Relaxed surfaces of RuIr2Zn9 (P63/mmc)

Miller indices refer to the conventional cell with roughly a = 5.4 Å, c = 13.0 Å. A slab's termination, or an adsorbate's site, needn't be the most stable one. Unless it was free, the lattice is the bulk crystal's, which may come from another functional.

A (0001) slab (4 Ir, 2 Ru and 18 Zn atoms), relaxed in r2SCAN:
24
Lattice="5.3548 0 0 -2.6774 4.6374 0 0 0 25.4038" pbc="T T F"
Zn 1.32 0.762 7.121
Zn 4.035 0.762 7.121
Zn 2.677 3.113 7.121
Ir 0 3.092 7.442
Ru 2.677 1.546 9.266
Zn 0 1.548 9.478
Zn -1.337 3.863 9.478
Zn 1.337 3.863 9.478
Zn 1.378 0.795 11.578
Zn 3.977 0.795 11.578
Zn 2.677 3.046 11.578
Ir 0 3.092 11.652
Ir 2.677 1.546 13.752
Zn 0 1.591 13.826
Zn -1.3 3.842 13.826
Zn 1.3 3.842 13.826
Zn 1.341 0.774 15.926
Zn 4.014 0.774 15.926
Zn 2.677 3.089 15.926
Ru 0 3.092 16.138
Ir 2.677 1.546 17.961
Zn 0 1.524 18.283
Zn -1.357 3.875 18.283
Zn 1.357 3.875 18.283

A (10-10) slab (12 Ir, 6 Ru and 54 Zn atoms), relaxed in r2SCAN:
72
Lattice="5.3548 0 0 0 13.105 0 0 0 26.7997" pbc="T T F"
Zn 1.433 1.092 7.295
Zn 3.922 1.092 7.295
Zn 1.433 5.46 7.295
Zn 3.922 5.46 7.295
Zn 1.414 9.829 7.275
Zn 3.94 9.829 7.275
Zn 0 3.276 7.761
Zn 0 7.628 7.853
Zn 0 12.029 7.853
Ir 2.677 7.681 8.026
Ir 2.677 11.977 8.026
Ru 2.677 3.276 8.082
Ir 0 1.188 9.516
Ir 0 5.364 9.516
Ru 0 9.829 9.497
Zn 2.677 1.077 9.584
Zn 2.677 5.476 9.584
Zn 2.677 9.829 9.579
Zn 1.315 3.276 10.311
Zn 4.04 3.276 10.311
Zn 1.275 7.617 10.252
Zn 4.08 7.617 10.252
Zn 1.275 12.041 10.252
Zn 4.08 12.041 10.252
Zn 1.342 9.829 11.826
Zn 4.013 9.829 11.826
Zn 1.293 1.063 11.882
Zn 4.061 1.063 11.882
Zn 1.293 5.489 11.882
Zn 4.061 5.489 11.882
Zn 2.677 3.276 12.624
Ir 0 7.743 12.616
Ir 0 11.914 12.616
Ru 0 3.276 12.658
Zn 2.677 7.611 12.656
Zn 2.677 12.046 12.656
Zn 0 1.059 14.144
Zn 0 5.494 14.144
Ru 2.677 9.829 14.142
Ir 2.677 1.19 14.184
Ir 2.677 5.362 14.184
Zn 0 9.829 14.176
Zn 1.384 7.616 14.918
Zn 3.971 7.616 14.918
Zn 1.384 12.042 14.918
Zn 3.971 12.042 14.918
Zn 1.336 3.276 14.974
Zn 4.019 3.276 14.974
Zn 1.403 1.064 16.547
Zn 3.952 1.064 16.547
Zn 1.403 5.488 16.547
Zn 3.952 5.488 16.547
Zn 1.362 9.829 16.489
Zn 3.993 9.829 16.489
Zn 0 3.276 17.221
Zn 0 7.629 17.216
Zn 0 12.028 17.216
Ru 2.677 3.276 17.303
Ir 2.677 7.741 17.284
Ir 2.677 11.916 17.284
Ru 0 9.829 18.718
Ir 0 1.128 18.774
Ir 0 5.424 18.774
Zn 2.677 1.076 18.947
Zn 2.677 5.477 18.947
Zn 2.677 9.829 19.038
Zn 1.263 3.276 19.525
Zn 4.092 3.276 19.525
Zn 1.244 7.645 19.504
Zn 4.111 7.645 19.504
Zn 1.244 12.013 19.504
Zn 4.111 12.013 19.504

A (21-30) slab (24 Ir, 12 Ru and 108 Zn atoms), relaxed in r2SCAN:
144
Lattice="13.105 0 0 0 14.1674 0 0 0 26.1253" pbc="T T F"
Zn 9.829 10.138 7.455
Zn 1.093 10.201 7.482
Zn 5.46 10.201 7.482
Zn 3.276 8.834 7.702
Zn 7.637 8.782 7.724
Zn 12.02 8.782 7.724
Zn 1.081 12.576 8.18
Zn 5.472 12.576 8.18
Zn 9.829 12.578 8.154
Ru 3.276 11.229 8.65
Ir 7.686 11.214 8.58
Ir 11.972 11.214 8.58
Zn 9.829 1.03 9.026
Zn 1.088 1.032 9.068
Zn 5.465 1.032 9.068
Zn 3.276 6.743 9.148
Ir 1.135 8.199 9.118
Ir 5.417 8.199 9.118
Zn 3.276 13.782 9.073
Zn 7.621 6.759 9.152
Zn 12.037 6.759 9.152
Ru 9.829 8.203 9.155
Zn 7.634 13.737 9.158
Zn 12.023 13.737 9.158
Zn 9.829 3.423 9.736
Zn 1.079 3.388 9.769
Zn 5.474 3.388 9.769
Zn 1.082 10.668 10.024
Zn 5.471 10.668 10.024
Zn 9.829 10.669 10.026
Ru 3.276 1.968 10.222
Ir 7.69 1.98 10.158
Ir 11.968 1.98 10.158
Zn 3.276 9.171 10.307
Zn 7.633 9.176 10.279
Zn 12.024 9.176 10.279
Zn 9.829 6.013 10.452
Zn 1.08 6.05 10.539
Zn 5.472 6.05 10.539
Zn 3.276 4.511 10.719
Ru 9.829 13.171 10.727
Zn 7.627 4.518 10.795
Zn 12.03 4.518 10.795
Ir 1.191 13.152 10.767
Ir 5.362 13.152 10.767
Zn 7.617 11.749 11.144
Zn 12.041 11.749 11.144
Zn 3.276 11.681 11.206
Zn 1.073 1.494 11.625
Zn 5.479 1.494 11.625
Zn 9.829 1.512 11.621
Zn 1.07 8.555 11.725
Zn 5.483 8.555 11.725
Zn 9.829 8.635 11.731
Ru 3.276 7.023 11.787
Ir 7.741 7.063 11.785
Ir 11.917 7.063 11.785
Zn 3.276 14.136 11.93
Zn 7.619 14.133 11.859
Zn 12.039 14.133 11.859
Ir 1.191 4.032 12.328
Ir 5.362 4.032 12.328
Ru 9.829 4.069 12.294
Zn 9.829 11.177 12.62
Zn 7.625 2.6 12.716
Zn 12.032 2.6 12.716
Zn 1.061 11.182 12.688
Zn 5.491 11.182 12.688
Zn 3.276 2.53 12.773
Zn 3.276 9.626 12.9
Zn 7.612 9.649 12.938
Zn 12.046 9.649 12.938
Zn 1.059 6.542 13.187
Zn 5.493 6.542 13.187
Zn 9.829 6.566 13.226
Zn 7.614 5.009 13.438
Zn 12.044 5.009 13.438
Zn 1.073 13.591 13.409
Zn 5.48 13.591 13.409
Zn 9.829 13.661 13.352
Zn 3.276 5.014 13.506
Ru 3.276 12.123 13.832
Ir 7.743 12.159 13.797
Ir 11.914 12.159 13.797
Zn 9.829 2.055 14.195
Zn 1.066 2.058 14.266
Zn 5.486 2.058 14.266
Ir 1.188 9.129 14.341
Ir 5.364 9.129 14.341
Ru 9.829 9.169 14.339
Zn 3.276 7.556 14.395
Zn 7.622 7.636 14.401
Zn 12.035 7.636 14.401
Zn 3.276 0.512 14.504
Zn 7.626 0.53 14.5
Zn 12.032 0.53 14.5
Zn 9.829 4.511 14.919
Zn 1.064 4.442 14.981
Zn 5.488 4.442 14.981
Zn 1.075 11.674 15.331
Zn 5.478 11.674 15.331
Ru 3.276 3.02 15.398
Ir 7.743 3.04 15.358
Ir 11.914 3.04 15.358
Zn 9.829 11.68 15.407
Zn 7.633 10.141 15.586
Zn 12.025 10.141 15.586
Zn 3.276 10.179 15.674
Zn 1.081 7.015 15.847
Zn 5.472 7.015 15.847
Zn 9.829 7.02 15.819
Ru 9.829 0.056 15.903
Ir 1.137 0.043 15.967
Ir 5.415 0.043 15.967
Zn 3.276 5.522 16.1
Zn 7.634 5.524 16.101
Zn 12.023 5.524 16.101
Zn 3.276 12.769 16.389
Zn 7.631 12.804 16.356
Zn 12.026 12.804 16.356
Zn 1.082 2.455 16.968
Zn 5.47 2.455 16.968
Ru 3.276 7.988 16.97
Ir 7.688 7.992 17.007
Ir 11.97 7.992 17.007
Zn 1.068 9.432 16.974
Zn 5.484 9.432 16.974
Zn 9.829 9.448 16.977
Zn 3.276 0.994 17.099
Zn 7.64 0.992 17.057
Zn 12.017 0.992 17.057
Zn 9.829 2.409 17.052
Ir 1.133 4.977 17.546
Ir 5.419 4.977 17.546
Ru 9.829 4.963 17.475
Zn 7.633 3.616 17.945
Zn 12.024 3.616 17.945
Zn 3.276 3.614 17.972
Zn 1.085 7.409 18.401
Zn 5.468 7.409 18.401
Zn 9.829 7.358 18.423
Zn 7.645 5.991 18.644
Zn 12.012 5.991 18.644
Zn 3.276 6.054 18.67

A (20-21) slab (20 Ir, 10 Ru and 90 Zn atoms), relaxed in r2SCAN with the first 48 atoms held:
120
Lattice="5.3548 0 0 2.6774 26.6171 0 0 0 26.9696" pbc="T T F"
Zn 1.303 6.827 11.355
Zn 4.052 6.827 11.355
Zn 5.355 20.125 11.416
Ir 2.677 20.261 11.399
Zn 2.677 13.417 11.716
Zn 1.303 0.098 11.776
Zn 4.052 0.098 11.776
Ir 5.355 13.54 11.779
Zn 1.303 11.19 12.127
Zn 4.052 11.19 12.127
Ir 2.677 24.366 12.125
Zn 5.355 24.488 12.188
Zn 1.303 4.462 12.548
Zn 4.052 4.462 12.548
Ir 5.355 17.645 12.505
Zn 2.677 17.781 12.488
Ru 5.355 2.149 12.903
Zn 2.677 2.151 12.89
Zn 4.004 15.456 12.91
Zn 6.705 15.456 12.91
Zn 1.35 8.737 13.277
Zn 4.004 8.737 13.277
Zn 2.677 22.042 13.297
Ru 5.355 22.044 13.284
Zn 4.052 19.731 13.639
Zn 6.658 19.731 13.639
Zn 2.677 6.412 13.699
Ir 5.355 6.549 13.682
Zn 2.677 26.322 13.999
Zn 4.052 13.003 14.06
Zn 6.658 13.003 14.06
Ir 5.355 26.444 14.062
Ir 5.355 10.654 14.408
Zn 4.052 24.095 14.411
Zn 6.658 24.095 14.411
Zn 2.677 10.776 14.471
Ir 2.677 3.932 14.789
Zn 5.355 4.069 14.771
Zn 4.052 17.366 14.832
Zn 6.658 17.366 14.832
Zn 1.327 1.744 15.193
Zn 4.028 1.744 15.193
Zn 2.677 15.056 15.173
Ru 5.355 15.053 15.187
Ru 2.677 8.332 15.567
Zn 5.355 8.329 15.58
Zn 4.004 21.642 15.56
Zn 6.705 21.642 15.56
Zn 1.416 0.911 7.322
Zn 3.939 0.911 7.322
Zn 2.677 25.148 7.523
Ir 5.355 25.31 7.753
Zn 1.43 5.249 8.027
Zn 3.925 5.249 8.027
Zn 5.355 3.013 8.101
Ru 2.677 2.961 8.419
Zn 5.355 22.858 8.422
Zn 1.41 9.531 8.79
Zn 3.945 9.531 8.79
Ru 2.677 22.906 8.911
Zn 5.355 7.279 8.99
Zn 4.01 20.698 9.098
Zn 6.699 20.698 9.098
Ir 2.677 7.29 9.156
Ir 5.355 0.709 9.542
Zn 1.422 13.827 9.533
Zn 3.933 13.827 9.533
Zn 2.677 0.559 9.559
Zn 5.355 11.593 9.754
Ir 2.677 11.509 9.89
Zn 3.966 24.936 9.856
Zn 6.744 24.936 9.856
Ir 5.355 4.784 10.201
Zn 3.967 18.133 10.245
Zn 6.743 18.133 10.245
Zn 2.677 4.861 10.279
Zn 5.355 15.899 10.41
Zn 1.322 2.603 10.624
Zn 4.033 2.603 10.624
Ru 2.677 15.858 10.69
Ru 5.355 9.141 10.988
Zn 4.042 22.472 11.032
Zn 6.667 22.472 11.032
Zn 2.677 9.134 11.059
Zn 1.377 6.004 15.896
Zn 3.978 6.004 15.896
Zn 2.677 19.346 15.905
Ir 5.355 19.457 15.971
Ir 2.677 12.679 16.302
Zn 5.355 12.599 16.445
Zn 4.082 25.886 16.368
Zn 6.628 25.886 16.368
Zn 1.388 10.393 16.707
Zn 3.967 10.393 16.707
Ir 5.355 23.55 16.707
Zn 2.677 23.669 16.674
Ir 2.677 16.915 17.036
Zn 1.379 3.618 17.073
Zn 3.976 3.618 17.073
Zn 5.355 16.933 17.188
Ru 2.677 1.301 17.445
Zn 5.355 1.288 17.38
Zn 3.949 14.671 17.405
Zn 6.761 14.671 17.405
Zn 1.336 7.793 17.822
Zn 4.019 7.793 17.822
Ru 2.677 21.248 17.769
Ir 2.677 5.616 18.123
Zn 5.355 21.188 18.068
Zn 3.925 18.96 18.15
Zn 6.785 18.96 18.15
Zn 5.355 5.634 18.639
Ir 2.677 25.552 18.579
Zn 5.355 25.496 18.751
Zn 3.927 23.252 18.923
Zn 6.782 23.252 18.923
Ir 5.355 3.124 19.145
Zn 2.677 3.358 19.412
Zn 1.278 0.957 19.651
Zn 4.076 0.957 19.651
